Relaxed surfaces of B7SbO12 (P-1)

Miller indices refer to the conventional cell with roughly a = 6.6 Å, b = 7.1 Å, c = 12.4 Å, alpha = 97.3°, beta = 78.2°, gamma = 65.0°. A slab's termination, or an adsorbate's site, needn't be the most stable one. Unless it was free, the lattice is the bulk crystal's, which may come from another functional.

A (100) slab (28 B, 48 O and 4 Sb atoms), relaxed in r2SCAN with the first 34 atoms held:
80
Lattice="7.0607 0 0 -1.3336 12.2195 0 0 0 26.14" pbc="T T F"
O 0.505 6.466 11.047
O 3.435 4.915 11.103
O 4.025 7.224 11.119
O 0.822 8.815 11.124
O 4.477 9.586 11.059
O 3.611 2.016 11.182
O 5.897 2.715 11.277
O 1.137 3.296 11.254
B 4.904 1.786 11.49
B 0.165 2.398 11.487
B 0.859 7.588 11.748
O 5.233 0.517 11.943
O 0.478 1.105 11.9
B 6.549 0.166 12.106
B 5.134 9.868 12.229
O 5.596 11.127 12.434
O 1.306 7.559 13.028
O 5.393 8.859 13.112
O 1.104 5.291 13.707
B 1.565 6.55 13.911
B 1.484 4.032 14.034
O 0.494 3.093 14.24
O 2.8 3.682 14.197
B 5.84 8.83 14.392
B 3.129 2.413 14.65
B 0.807 1.8 14.654
O 6.896 0.902 14.886
O 2.136 1.483 14.863
O 4.422 2.182 14.958
O 5.877 7.603 15.016
O 2.675 9.194 15.021
O 3.265 11.503 15.037
O 2.222 6.832 15.081
O -0.866 9.952 15.093
O 5.777 4.087 7.592
O 5.565 6.488 7.605
B 6.071 2.814 8.01
B 6.186 5.312 8.016
O 5.036 1.935 8.247
O 0.306 2.397 8.189
B 4.692 6.974 8.532
B 5.281 0.629 8.685
B 0.568 1.125 8.694
O 6.597 0.241 8.871
O 0.089 5.407 8.994
O 0.731 7.713 9.021
O 2.972 11.98 8.964
O 1.827 0.853 9.079
O 3.832 6.044 9.081
O 4.76 8.232 9.103
O 0.945 10.086 9.111
B 0.446 6.545 9.673
B 0.818 8.902 9.729
Sb 2.69 3.385 10.056
Sb 1.464 11.703 10.167
B 4.401 8.359 10.438
B 3.748 6.043 10.465
B 2.298 8.059 15.702
B 2.952 10.375 15.675
Sb 5.235 4.715 15.973
Sb 5.343 0.814 16.084
B 5.881 7.516 16.412
B -0.807 9.873 16.468
O 5.755 6.331 17.029
O 1.939 8.186 17.037
O 6.206 3.345 17.061
O 5.969 8.705 17.119
O 2.867 10.374 17.059
O -0.45 11.011 17.146
O 3.727 4.437 17.176
O 1.436 3.957 17.269
B 0.404 3.074 17.446
B 2.752 3.569 17.456
B 2.007 9.443 17.608
O 2.997 2.263 17.893
O 0.667 1.802 17.951
B 1.962 1.384 18.13
B 0.514 11.105 18.124
O 2.256 0.111 18.548
O 1.134 9.93 18.535
